Relaxed surfaces of Ba2MgTeO6 (P-3m1)

Miller indices refer to the conventional cell with roughly a = 5.8 Å, c = 14.2 Å. A slab's termination, or an adsorbate's site, needn't be the most stable one. Unless it was free, the lattice is the bulk crystal's, which may come from another functional.

A (10-12) slab (18 Ba, 9 Mg, 54 O and 9 Te atoms), relaxed in r2SCAN:
90
Lattice="5.8004 0 0 0 17.4194 0 0 0 29.3982" pbc="T T F"
O 1.445 6.206 8.085
O 4.355 6.206 8.085
Ba 0 8.401 8.528
O 0 11.258 8.644
O 2.9 8.565 8.709
Ba 2.9 11.229 8.682
Te 2.9 6.595 9.162
O 2.9 4.757 10.027
Ba 0 5.032 9.975
O 1.446 12.89 10.425
O 4.354 12.89 10.425
Te 0 11.571 10.521
Mg 2.9 14.315 10.511
O 1.595 7.182 10.573
O 4.205 7.182 10.573
O 1.386 10.208 10.726
O 4.414 10.208 10.726
O 1.569 16.026 10.686
O 4.231 16.026 10.686
Mg 2.9 8.836 10.807
Mg 2.9 3.029 11.005
Ba 0 0.783 11.238
O 2.9 1.039 11.202
Te 2.9 16.636 11.906
O 1.324 3.294 12.063
O 4.477 3.294 12.063
Ba 0 8.458 12.49
O 0 11.763 12.451
Ba 0 14.553 12.456
O 2.9 14.745 12.537
Ba 2.9 5.837 12.693
Ba 2.9 11.81 12.747
O 0 5.619 12.772
O 2.9 8.624 12.797
O 1.525 17.078 13.214
O 4.275 17.078 13.214
Te 0 3.778 13.372
O 0 1.998 14.092
Ba 2.9 2.009 14.232
Mg 0 11.403 14.452
O 1.333 4.343 14.643
O 4.468 4.343 14.643
O 1.531 10.094 14.621
O 4.269 10.094 14.621
Mg 0 0.018 14.699
Te 2.9 8.728 14.699
O 1.531 7.362 14.777
O 4.269 7.362 14.777
O 1.333 13.113 14.755
O 4.468 13.113 14.755
Mg 0 6.053 14.946
Ba 2.9 15.448 15.166
O 0 15.458 15.306
Te 0 13.678 16.026
O 1.525 0.378 16.184
O 4.275 0.378 16.184
O 2.9 8.832 16.601
O 0 11.837 16.626
Ba 2.9 5.646 16.651
Ba 2.9 11.619 16.705
O 2.9 2.711 16.862
Ba 0 2.903 16.943
O 0 5.693 16.947
Ba 0 8.998 16.908
O 1.324 14.162 17.336
O 4.477 14.162 17.336
Te 2.9 0.821 17.492
O 2.9 16.417 18.196
Ba 0 16.673 18.16
Mg 2.9 14.427 18.393
Mg 2.9 8.621 18.591
O 1.569 1.43 18.712
O 4.231 1.43 18.712
O 1.386 7.248 18.672
O 4.414 7.248 18.672
O 1.595 10.274 18.825
O 4.205 10.274 18.825
Mg 2.9 3.141 18.887
Te 0 5.885 18.877
O 1.446 4.567 18.973
O 4.354 4.567 18.973
Ba 0 12.424 19.423
O 2.9 12.699 19.371
Te 2.9 10.862 20.236
Ba 2.9 6.228 20.716
O 2.9 8.891 20.69
O 0 6.198 20.754
Ba 0 9.055 20.87
O 1.445 11.25 21.314
O 4.355 11.25 21.314

A (10-10) slab (18 Ba, 9 Mg, 54 O and 9 Te atoms), relaxed in r2SCAN:
90
Lattice="5.8004 0 0 0 14.2304 0 0 0 32.5442" pbc="T T F"
Ba 2.9 5.481 7.963
O 0 5.989 7.972
O 1.317 3.671 8.882
O 4.483 3.671 8.882
Te 0 4.967 9.535
Mg 0 2.267 9.681
O 2.9 12.915 9.824
Ba 0 12.952 9.869
O 1.446 0.999 10.414
O 4.355 0.999 10.414
O 1.479 5.931 10.364
O 4.321 5.931 10.364
O 0 3.729 11.134
Ba 2.9 3.54 11.158
Te 2.9 14.219 11.221
O 0 10.675 11.318
Mg 2.9 6.986 11.398
Ba 2.9 10.672 11.402
O 1.45 8.348 12.07
O 4.35 8.348 12.07
O 1.527 13.159 12.138
O 4.273 13.159 12.138
O 2.9 1.194 12.725
Te 0 9.367 12.796
Ba 0 1.523 12.932
Ba 0 5.825 12.887
Mg 0 12.144 13
O 2.9 5.912 13.066
O 1.309 10.588 13.615
O 4.491 10.588 13.615
O 1.581 3.628 13.876
O 4.219 3.628 13.876
O 0 8.301 14.423
Mg 2.9 2.066 14.564
Te 2.9 4.821 14.641
Ba 2.9 8.398 14.581
Ba 2.9 12.788 14.634
O 0 13.016 14.79
O 1.371 1.052 15.413
O 4.43 1.052 15.413
O 1.514 5.895 15.443
O 4.287 5.895 15.443
O 2.9 3.602 16.159
Ba 0 10.619 16.237
Te 0 0 16.272
Ba 0 3.612 16.307
Mg 0 7.115 16.272
O 2.9 10.628 16.385
O 1.514 8.335 17.102
O 4.287 8.335 17.102
O 1.371 13.178 17.131
O 4.43 13.178 17.131
O 0 1.215 17.755
Ba 2.9 1.443 17.91
Te 2.9 9.41 17.903
Ba 2.9 5.833 17.963
Mg 2.9 12.164 17.981
O 0 5.929 18.121
O 1.581 10.602 18.668
O 4.219 10.602 18.668
O 1.309 3.642 18.929
O 4.491 3.642 18.929
Mg 0 2.087 19.544
O 2.9 8.319 19.478
Ba 0 12.708 19.613
Te 0 4.864 19.748
Ba 0 8.405 19.658
O 2.9 13.037 19.819
O 1.527 1.072 20.407
O 4.273 1.072 20.407
O 1.45 5.882 20.474
O 4.35 5.882 20.474
Ba 2.9 3.559 21.142
Mg 2.9 7.244 21.146
O 0 3.556 21.226
Te 2.9 0.011 21.323
O 0 10.501 21.41
Ba 2.9 10.69 21.386
O 1.446 13.231 22.13
O 4.355 13.231 22.13
O 1.479 8.299 22.181
O 4.321 8.299 22.181
Ba 0 1.278 22.675
O 2.9 1.316 22.72
Mg 0 11.964 22.864
Te 0 9.263 23.009
O 1.317 10.559 23.662
O 4.483 10.559 23.662
O 0 8.242 24.573
Ba 2.9 8.749 24.581

A (0001) slab (12 Ba, 6 Mg, 36 O and 6 Te atoms), relaxed in r2SCAN:
60
Lattice="5.8004 0 0 0 10.0465 0 0 0 30.0304" pbc="T T F"
Mg 0 10.034 8.44
O 1.536 9.178 8.979
O 4.265 9.178 8.979
O 0 1.714 9.091
O 2.9 6.781 9.122
O 1.389 4.105 9.197
O 4.412 4.105 9.197
Ba 0 6.513 9.22
Ba 2.9 1.854 9.307
Te 2.9 8.367 10.088
Te 0 3.336 10.187
Ba 2.9 5.054 11.32
O 1.562 7.665 11.343
O 4.238 7.665 11.343
O 2.9 9.918 11.267
O 1.305 2.527 11.413
O 4.496 2.527 11.413
O 0 4.855 11.444
Ba 0 10.031 11.574
Mg 0 3.347 12.945
Mg 2.9 8.369 12.895
Ba 0 6.675 13.54
Ba 2.9 1.699 13.568
O 0 1.573 13.922
O 1.532 4.234 13.909
O 4.269 4.234 13.909
O 2.9 6.606 13.892
O 1.365 9.26 13.901
O 4.435 9.26 13.901
Te 2.9 5.029 14.994
Te 0 10.041 15.037
O 1.368 0.789 16.121
O 4.432 0.789 16.121
O 2.9 3.45 16.108
O 1.535 5.81 16.13
O 4.265 5.81 16.13
O 0 8.464 16.138
Ba 0 3.324 16.462
Ba 2.9 8.395 16.49
Mg 2.9 1.676 17.085
Mg 0 6.701 17.136
Ba 2.9 5.039 18.456
O 2.9 0.169 18.587
O 1.596 2.496 18.618
O 4.205 2.496 18.618
O 1.338 7.405 18.688
O 4.463 7.405 18.688
Ba 0 10.015 18.711
O 0 5.152 18.764
Te 2.9 1.688 19.843
Te 0 6.703 19.943
Ba 0 3.169 20.723
O 1.511 0.918 20.833
O 4.289 0.918 20.833
Ba 2.9 8.557 20.81
O 2.9 3.309 20.939
O 0 8.288 20.909
O 1.364 5.892 21.051
O 4.436 5.892 21.051
Mg 2.9 5.035 21.59

A (11-24) slab (30 Ba, 15 Mg, 90 O and 15 Te atoms), relaxed in r2SCAN:
150
Lattice="10.0465 0 0 0 18.3598 0 0 0 27.7675" pbc="T T F"
O 1.939 6.286 7.933
O 2.547 8.878 8.423
O 7.424 18.232 8.365
Mg 6.318 16.398 8.647
Ba 1.476 12.07 8.656
Ba 8.65 2.705 8.789
Te 3.34 7.151 8.778
O 6.513 11.978 8.815
O 0.473 14.346 8.975
O 5.877 14.556 8.981
O 4.203 5.439 9.1
O 9.272 5.361 9.162
O 4.874 8.111 9.345
Ba 0.117 8.049 9.367
Te 5.078 12.886 9.53
Ba 9.973 17.449 9.484
O 5.044 17.639 9.48
O 0.761 1.754 9.719
O 5.929 1.942 9.678
Mg 5.204 3.825 9.707
O 4.07 11.281 9.735
O 3.421 13.784 9.715
O 9.383 10.905 9.813
Te 6.622 0.193 10.116
Ba 1.646 4.573 10.225
Mg 3.377 9.491 10.249
O 6.866 4.545 10.256
Ba 8.433 13.889 10.253
O 7.352 16.7 10.412
O 2.595 7.25 10.512
Ba 6.77 9.847 10.543
Mg 1.655 14.611 10.501
O 7.696 7.247 10.599
O 2.312 16.622 10.619
Ba 3.204 0.871 10.754
O 8.252 0.946 10.804
Te 8.423 5.466 10.846
O 1.632 10.094 11.017
O 4.092 3.54 11.302
O 9.205 3.738 11.324
O 0.849 12.69 11.288
O 5.633 12.978 11.303
Mg 0.04 1.84 11.633
O 9.967 6.381 11.609
Te 0.01 10.968 11.61
Ba 4.956 15.732 11.619
Ba 5.114 6.467 11.654
O 0.087 15.715 11.688
O 5.88 0.168 11.903
O 9.257 9.27 11.968
O 4.359 9.221 12.06
O 0.795 18.324 12.107
O 8.427 11.863 12.219
Te 1.63 16.626 12.429
O 1.775 2.728 12.452
Ba 6.752 2.837 12.518
O 7.663 5.589 12.644
Mg 8.411 7.601 12.589
Ba 3.27 12.158 12.594
O 2.439 14.862 12.577
O 2.596 5.332 12.822
O 7.412 14.678 12.877
Ba 1.703 8.069 12.978
Mg 6.698 12.635 12.974
Ba 8.325 17.399 13.038
Te 3.367 3.579 13.108
O 3.25 17.475 13.071
O 6.649 8.358 13.265
O 0.704 11.012 13.408
O 4.172 1.882 13.531
O 9.14 1.86 13.566
O 5.808 10.938 13.603
O 4.916 4.52 13.769
Mg 5.023 0.017 13.884
Ba 0.029 4.594 13.915
Te 5.023 9.197 13.884
Ba 10.017 13.801 13.852
O 5.131 13.875 13.999
O 4.239 7.457 14.165
O 0.907 16.534 14.202
O 5.875 16.512 14.236
O 9.342 7.383 14.359
O 3.398 10.036 14.503
O 6.796 0.919 14.696
Ba 1.721 0.995 14.729
Te 6.68 14.816 14.659
Mg 3.348 5.76 14.793
Ba 8.344 10.325 14.789
O 2.634 3.716 14.891
O 7.45 13.063 14.945
O 2.384 12.805 15.123
O 7.608 3.533 15.191
Ba 6.777 6.236 15.173
Mg 1.635 10.794 15.178
Ba 3.294 15.558 15.249
Te 8.417 1.768 15.339
O 8.272 15.666 15.316
O 1.62 6.532 15.548
O 9.251 0.07 15.661
O 5.688 9.173 15.707
O 0.789 9.125 15.799
O 4.166 18.226 15.865
Ba 5.09 2.663 16.149
O 9.959 2.679 16.08
Ba 4.932 11.928 16.113
Mg 10.006 16.555 16.134
Te 10.037 7.426 16.158
O 0.079 12.013 16.158
O 0.841 14.656 16.443
O 4.413 5.417 16.465
O 9.197 5.704 16.48
O 5.954 14.855 16.466
O 8.415 8.301 16.75
Te 1.624 12.928 16.922
O 1.794 17.448 16.963
Ba 6.842 17.524 17.014
O 7.735 1.773 17.149
Ba 3.276 8.548 17.225
O 2.351 11.147 17.168
Mg 8.392 3.784 17.266
O 7.452 11.145 17.256
O 2.695 1.695 17.355
Ba 1.614 4.505 17.514
Mg 6.67 8.904 17.519
O 3.181 13.85 17.511
Ba 8.401 13.822 17.542
Te 3.424 18.202 17.652
O 5.977 7.114 18.032
O 0.663 7.49 17.955
O 9.285 16.64 18.049
O 6.625 4.611 18.053
Mg 4.843 14.57 18.061
O 4.117 16.452 18.089
Te 4.969 5.508 18.238
O 5.003 0.755 18.287
Ba 0.074 0.945 18.283
O 5.172 10.283 18.423
Ba 9.93 10.346 18.401
O 0.774 13.034 18.606
O 5.844 12.956 18.668
O 4.17 3.838 18.787
O 9.574 4.049 18.793
O 3.533 6.417 18.952
Te 6.707 11.243 18.99
Ba 1.396 15.689 18.979
Mg 3.729 1.997 19.121
Ba 8.571 6.325 19.111
O 7.499 9.517 19.345
O 2.622 0.163 19.403
O 8.107 12.108 19.835

A (11-20) slab (24 Ba, 12 Mg, 72 O and 12 Te atoms), relaxed in r2SCAN:
120
Lattice="10.0465 0 0 0 14.2304 0 0 0 27.271" pbc="T T F"
O 5.952 6.037 8.02
O 4.095 8.193 8.02
O 7.601 3.594 8.087
O 2.445 10.637 8.087
O 0.836 1.237 8.201
O 9.21 12.993 8.201
Te 6.789 4.89 9.201
Ba 3.561 5.907 9.197
Ba 6.486 8.324 9.197
Te 3.257 9.341 9.201
Ba 9.905 3.457 9.28
O 5.249 3.623 9.317
O 8.438 5.986 9.31
O 1.609 8.245 9.31
O 4.797 10.607 9.317
Ba 0.141 10.773 9.28
Te 0 0 9.35
Ba 3.175 1.449 9.42
Mg 6.836 2.227 9.411
Mg 3.21 12.004 9.411
Ba 6.872 12.781 9.42
O 8.4 1.047 9.496
O 1.646 13.184 9.496
Mg 0 7.115 9.658
O 5.769 1.088 10.669
O 7.524 3.713 10.674
O 0.938 5.844 10.735
O 5.967 5.938 10.693
O 4.079 8.293 10.693
O 9.108 8.387 10.735
O 2.522 10.518 10.674
O 4.277 13.143 10.669
O 0.733 1.097 10.825
O 2.449 3.605 10.783
O 7.598 10.625 10.783
O 9.313 13.133 10.825
Te 5.023 0 12.086
O 3.434 1.089 12.109
Ba 5.079 3.618 12.121
Te 1.718 4.811 12.137
O 3.325 5.867 12.13
O 6.722 8.363 12.13
Te 8.328 9.419 12.137
Ba 4.968 10.612 12.121
O 6.613 13.142 12.109
Ba 8.429 1.438 12.226
O 0.187 3.631 12.183
Ba 8.349 5.798 12.216
Mg 5.023 7.115 12.171
Ba 1.697 8.433 12.216
O 9.86 10.599 12.183
Ba 1.617 12.792 12.226
Mg 1.652 2.064 12.258
Mg 8.394 12.166 12.258
O 5.814 1.131 13.428
O 2.484 3.604 13.449
O 7.562 10.626 13.449
O 4.233 13.1 13.428
O 0.93 5.921 13.513
O 9.117 8.309 13.513
O 0.79 1.131 13.843
O 7.508 3.604 13.822
O 5.953 5.921 13.758
O 4.094 8.309 13.758
O 2.539 10.626 13.822
O 9.256 13.1 13.843
Ba 3.406 1.438 15.045
Mg 6.676 2.064 15.013
Mg 3.371 12.166 15.013
Ba 6.64 12.792 15.045
Ba 0.055 3.618 15.15
O 5.21 3.631 15.088
Te 6.742 4.811 15.134
Ba 3.326 5.798 15.055
O 8.348 5.867 15.141
Mg 0 7.115 15.1
O 1.698 8.363 15.141
Ba 6.721 8.433 15.055
Te 3.305 9.419 15.134
O 4.836 10.599 15.088
Ba 9.991 10.612 15.15
Te 0 0 15.185
O 8.457 1.089 15.162
O 1.59 13.142 15.162
O 5.756 1.097 16.446
O 4.29 13.133 16.446
O 7.472 3.605 16.488
O 5.961 5.844 16.536
O 4.085 8.387 16.536
O 2.575 10.625 16.488
O 0.746 1.088 16.602
O 2.501 3.713 16.597
O 0.944 5.938 16.578
O 9.103 8.293 16.578
O 7.545 10.518 16.597
O 9.3 13.143 16.602
Mg 5.023 7.115 17.613
O 3.377 1.047 17.775
O 6.67 13.184 17.775
Te 5.023 0 17.921
Ba 8.198 1.449 17.851
Mg 1.813 2.227 17.86
Mg 8.234 12.004 17.86
Ba 1.849 12.781 17.851
Ba 4.882 3.457 17.991
O 0.226 3.623 17.954
O 3.415 5.986 17.961
O 6.632 8.245 17.961
O 9.821 10.607 17.954
Ba 5.165 10.773 17.991
Te 1.766 4.89 18.07
Ba 8.584 5.907 18.074
Ba 1.463 8.324 18.074
Te 8.28 9.341 18.07
O 5.859 1.237 19.07
O 4.187 12.993 19.07
O 2.578 3.594 19.184
O 7.468 10.637 19.184
O 0.928 6.037 19.251
O 9.118 8.193 19.251

A (01-12) slab (18 Ba, 9 Mg, 54 O and 9 Te atoms), relaxed in r2SCAN:
90
Lattice="5.8004 0 0 0 17.4194 0 0 0 28.2224" pbc="T T F"
O 0 5.92 7.97
Ba 0 8.711 8.137
O 0 11.761 8.094
Ba 0 2.974 8.184
Mg 0 13.748 8.726
O 1.375 0.705 8.816
O 4.426 0.705 8.816
O 0 15.642 9.149
Ba 2.9 15.419 9.581
Te 0 5.885 9.843
Te 0 0.065 9.946
O 1.369 7.312 9.945
O 4.432 7.312 9.945
O 1.293 4.397 9.987
O 4.507 4.397 9.987
O 1.358 10.112 9.951
O 4.442 10.112 9.951
Te 0 11.504 9.997
O 1.306 13.001 10.039
O 4.495 13.001 10.039
Mg 2.9 8.725 10.226
Ba 2.9 2.079 10.626
O 0 1.789 10.885
O 1.358 16.863 11.224
O 4.442 16.863 11.224
Mg 0 3.673 11.573
O 0 5.809 11.794
Ba 2.9 5.789 11.88
O 0 11.487 11.933
Ba 2.9 11.727 11.892
Ba 0 8.603 12.144
Ba 0 14.488 12.079
O 2.9 8.771 12.178
O 2.9 14.565 12.193
Mg 2.9 16.696 12.585
O 1.541 3.478 12.881
O 4.259 3.478 12.881
O 2.9 1.145 13.282
Ba 0 0.712 13.564
Te 2.9 2.897 14.111
O 1.591 7.348 14.14
O 4.21 7.348 14.14
Te 2.9 8.788 14.094
O 1.51 10.116 14.142
O 4.29 10.116 14.142
Mg 0 11.607 14.111
O 1.51 13.098 14.08
O 4.29 13.098 14.08
Te 2.9 14.426 14.128
O 1.591 15.865 14.083
O 4.21 15.865 14.083
Ba 0 5.082 14.658
O 2.9 4.649 14.941
O 1.541 2.316 15.342
O 4.259 2.316 15.342
Mg 2.9 6.517 15.637
O 2.9 8.649 16.03
O 2.9 14.443 16.045
Ba 0 8.726 16.143
Ba 0 14.611 16.078
Ba 2.9 0.005 16.342
Ba 2.9 11.486 16.33
O 0 11.727 16.29
O 0 17.404 16.429
Mg 0 2.122 16.65
O 1.358 6.351 16.999
O 4.442 6.351 16.999
O 0 4.005 17.338
Ba 2.9 3.715 17.596
Mg 2.9 14.489 17.996
O 1.293 1.397 18.235
O 4.507 1.397 18.235
O 1.306 10.212 18.183
O 4.495 10.212 18.183
Te 0 11.71 18.226
Te 0 5.729 18.276
O 1.358 13.102 18.272
O 4.442 13.102 18.272
O 1.369 15.902 18.277
O 4.432 15.902 18.277
Te 0 17.329 18.379
Ba 2.9 7.795 18.642
O 0 7.571 19.073
O 1.375 5.09 19.406
O 4.426 5.09 19.406
Mg 0 9.466 19.497
Ba 0 2.82 20.039
O 0 11.453 20.128
Ba 0 14.503 20.086
O 0 17.294 20.253

A (11-23) slab (30 Ba, 15 Mg, 90 O and 15 Te atoms), relaxed in r2SCAN with the first 61 atoms held:
150
Lattice="10.0465 0 0 5.0233 16.6794 0 0 0 29.3914" pbc="T T F"
Mg 10.047 3.045 12.221
Mg 8.372 8.86 12.378
O 7.611 6.843 12.689
Ba 11.721 9.371 12.69
O 10.834 12.377 12.727
O 5.898 1.296 12.776
O 1.749 4.071 12.849
O 0.875 1.228 12.886
Ba 6.698 4.139 12.89
O 2.588 6.706 12.915
O 6.598 9.68 12.879
O 5.811 12.287 12.874
O 5.176 15.238 12.878
Ba 10.047 15.195 12.851
Te 3.349 4.987 13.409
Te 5.023 10.628 13.459
Te 6.698 16.269 13.508
Ba 8.372 0.438 14.027
O 4.149 3.348 14.031
O 4.871 6.018 14.039
O 4.236 8.969 14.043
O 13.495 11.576 14.038
O 7.459 14.551 14.002
O 3.274 0.506 14.068
O 9.172 3.281 14.141
Ba 10.047 6.061 14.066
O 9.259 8.879 14.19
Ba 8.372 11.886 14.227
O 12.482 14.413 14.228
Mg 11.721 12.396 14.539
Mg 5.023 1.532 14.696
Mg 3.349 7.348 14.852
O 2.588 5.331 15.164
Ba 6.698 7.858 15.164
O 5.811 10.865 15.202
O 6.773 2.558 15.323
O 10.834 10.775 15.349
Ba 5.023 13.682 15.326
O 5.898 16.463 15.25
Ba 1.674 2.626 15.365
O 7.611 5.193 15.389
O 11.621 8.167 15.353
O 10.199 13.725 15.352
O 10.921 16.395 15.361
Te 8.372 3.474 15.883
Te 10.047 9.115 15.933
Te 11.721 14.756 15.982
O 9.172 1.835 16.505
Ba 5.023 4.548 16.54
O 9.894 4.505 16.514
O 9.259 7.456 16.517
O 8.472 10.063 16.512
O 12.482 13.038 16.477
Ba 8.372 15.604 16.501
O 13.32 15.672 16.543
O 4.149 1.768 16.616
O 4.236 7.366 16.664
Ba 3.349 10.373 16.702
O 7.459 12.9 16.702
Mg 6.698 10.883 17.014
Mg 10.047 0.019 17.17
O 11.991 6.918 7.92
O 12.62 9.549 8.069
Te 3.349 7.888 8.631
Ba 10.113 8.934 9.064
O 4.223 6.257 9.174
O 4.845 8.968 9.16
O 7.44 0.644 9.274
Ba 8.633 3.524 9.278
O 9.252 6.223 9.258
O 9.132 11.886 9.312
Ba 8.145 14.479 9.417
Mg 11.528 15.517 9.803
Mg 3.217 10.206 9.933
Mg 5.184 4.733 10.008
O 5.997 13.73 10.199
O 10.764 2.64 10.321
O 5.842 2.811 10.322
O 2.567 8.234 10.341
Ba 6.736 10.951 10.348
O 10.863 13.803 10.326
O 5.073 0.087 10.404
O 6.857 5.503 10.414
O 11.649 11.149 10.44
Ba 9.988 0.115 10.535
Ba 11.657 5.59 10.456
O 7.667 8.264 10.452
Te 8.392 6.531 10.917
Te 6.608 1.162 10.977
Te 10.074 12.104 10.96
O 8.216 2.048 11.528
O 9.935 7.54 11.549
O 12.453 16.06 11.498
Ba 3.234 1.986 11.594
O 4.096 4.735 11.626
O 9.185 4.863 11.585
Ba 5.101 7.604 11.64
O 4.258 10.455 11.644
O 9.264 10.473 11.581
O 8.531 13.127 11.603
O 7.426 15.972 11.697
Ba 13.424 13.385 11.908
Mg 6.664 13.896 12.077
Mg 8.324 5.854 17.27
O 7.594 3.768 17.63
Ba 11.728 6.479 17.685
O 5.827 9.248 17.67
O 10.837 9.36 17.672
O 5.875 14.859 17.713
O 10.956 15.008 17.721
O 1.854 0.937 17.758
O 2.567 3.619 17.834
O 6.562 6.622 17.789
Ba 9.988 12.095 17.832
O 5.147 12.207 17.769
Ba 6.819 1.126 17.941
Te 3.405 1.908 18.412
Te 5.025 7.665 18.414
Te 6.66 13.225 18.46
O 3.475 8.69 18.888
O 7.397 11.504 18.937
O 8.193 14.267 18.94
O 4.265 0.252 18.993
O 9.274 0.316 19.044
O 4.851 3.04 19.03
Ba 10.087 2.981 19.041
O 9.198 5.887 18.969
O 4.251 5.961 19.008
O 12.544 11.567 19.032
Ba 13.462 14.218 19.005
Ba 8.415 8.93 19.355
Mg 9.875 15.02 19.375
Mg 3.223 4.335 19.644
Mg 11.823 9.256 19.757
O 2.503 2.219 20.065
O 10.827 7.647 20.114
O 5.917 7.968 20.058
O 5.793 13.546 20.097
Ba 6.436 16.275 20.117
O 10.86 13.512 20.168
O 11.587 5.131 20.251
Ba 6.722 5.371 20.289
Ba 4.929 10.787 20.348
O 10.258 10.82 20.266
Te 9.972 6.044 20.664
Te 11.767 11.882 20.726
O 9.18 4.425 21.205
O 8.583 7.042 21.409
O 12.561 10.268 21.358
O 13.132 12.898 21.448
